Relaxed structures from a DFT study of these cases:
- an inhibitor layer of acetic acid (bound by AcOH + OH* → C2H3O2* + H2O) on hydroxylated monoclinic ZrO2(-111), with 4.5 bridging OH per nm²
- a full inhibitor layer of acetic acid (bound by AcOH + OH* → C2H3O2* + H2O) on hydroxylated monoclinic ZrO2(-111), with 4.5 bridging OH per nm²

They can include metastable forms and reference structures, such as a clean host or a free molecule. Learned potentials proposed many of the starting structures, and made any amorphous part.

A slab (H12O78Zr36), relaxed in r2SCAN+rVV10 with the first 45 atoms held:
126
Lattice="11.9703 0 0 -4.9808 11.1149 0 0 0 27.5" pbc="T T F"
H 0.136 2.003 6.001
H 6.455 5.707 6.001
H 0.808 9.414 6
H 7.439 2.711 6.131
H 1.79 6.416 6.131
H -3.862 10.115 6.135
O -0.314 2.757 6.399
O 6.005 6.461 6.4
O 0.357 10.167 6.4
O 7.946 3.331 6.665
O 2.297 7.037 6.664
O -3.355 10.739 6.665
O 10.665 0.424 7.316
O 5.014 4.129 7.315
O -0.636 7.834 7.316
O 4.149 0.677 7.63
O 8.146 0.699 7.563
Zr 9.684 2.355 7.648
O -1.501 4.382 7.631
O 2.496 4.404 7.561
Zr 4.033 6.059 7.648
O -3.155 8.109 7.562
O 4.819 8.087 7.63
Zr -1.617 9.764 7.647
Zr 3.741 2.632 8.046
Zr -1.91 6.337 8.046
Zr 4.411 10.042 8.046
Zr 6.226 0.108 8.101
Zr 0.575 3.813 8.1
Zr 6.894 7.518 8.101
O 1.751 2.014 8.175
O 8.07 5.719 8.178
O 2.42 9.424 8.178
Zr 0.501 0.4 8.405
Zr 6.821 4.106 8.405
Zr 1.17 7.811 8.405
O 5.89 2.14 8.743
O 0.24 5.845 8.743
O 6.559 9.55 8.743
O -0.659 2.231 9.026
O 5.661 5.936 9.027
O 0.01 9.641 9.027
O 8.57 3.07 9.241
O 2.919 6.775 9.241
O -2.731 10.48 9.241
O 3.796 3.011 9.989
O -1.854 6.716 9.99
O 4.466 10.424 9.987
O 6.685 0.197 10.318
O 1.035 3.9 10.319
O 7.356 7.604 10.317
O 0.242 0.315 10.546
O 6.563 4.021 10.545
O 0.911 7.724 10.546
Zr 5.562 2.03 10.843
Zr -0.088 5.736 10.846
Zr 6.232 9.439 10.843
O 4.247 0.464 11.017
O -1.404 4.169 11.017
O 4.915 7.875 11.011
Zr -0.283 2.339 11.169
Zr 6.037 6.046 11.169
Zr 0.386 9.749 11.172
Zr 8.619 3.558 11.263
Zr 2.968 7.261 11.263
Zr -2.682 10.963 11.264
O 9.74 1.729 11.419
O 4.091 5.431 11.419
O -1.558 9.134 11.417
Zr 8.423 0.162 11.584
Zr 2.774 3.865 11.587
Zr -2.876 7.568 11.588
O 1.779 1.872 11.886
O 8.096 5.58 11.888
O 2.445 9.284 11.885
O 7.299 2 12.118
O 1.653 5.699 12.114
O -3.998 9.402 12.112
O 4.552 2.893 12.439
O -1.108 6.587 12.444
O 5.206 10.298 12.432
O -0.226 2.827 13.196
O 6.1 6.541 13.19
O 0.44 10.238 13.198
O 8.978 3.664 13.402
O 3.35 7.363 13.398
O -2.311 11.063 13.398
O 8.091 0.05 13.685
O 2.449 3.75 13.689
O -3.205 7.454 13.693
Zr 1.525 1.773 14.025
Zr 7.848 5.498 14.031
Zr 2.193 9.191 14.026
O 0.27 0.171 14.277
Zr 7.774 2.086 14.334
O 6.598 3.883 14.344
Zr 2.124 5.787 14.336
O 0.944 7.583 14.261
Zr -3.539 9.485 14.34
Zr 4.599 3.249 14.378
Zr -1.044 6.961 14.384
Zr 5.265 10.668 14.369
O 9.84 1.514 14.775
Zr -1.343 3.539 14.789
O 4.191 5.204 14.825
Zr 4.976 7.27 14.778
O -1.458 8.92 14.793
O 6.492 8.885 14.8
Zr -0.683 10.943 14.79
O 5.843 1.484 14.865
O 0.205 5.195 14.876
O 3.323 1.758 15.117
O -2.316 5.456 15.107
O 3.984 9.189 15.123
O 0.395 2.561 15.764
O 6.67 6.276 15.771
O 1.058 9.967 15.766
O 3.015 6.851 16.033
O -2.643 10.542 16.033
O 8.711 3.126 16.052
H 0.903 3.189 16.288
H 6.338 5.509 16.251
H 1.569 10.59 16.294
H 1.885 0.177 16.435
H 2.564 7.604 16.432
H 8.314 3.903 16.459
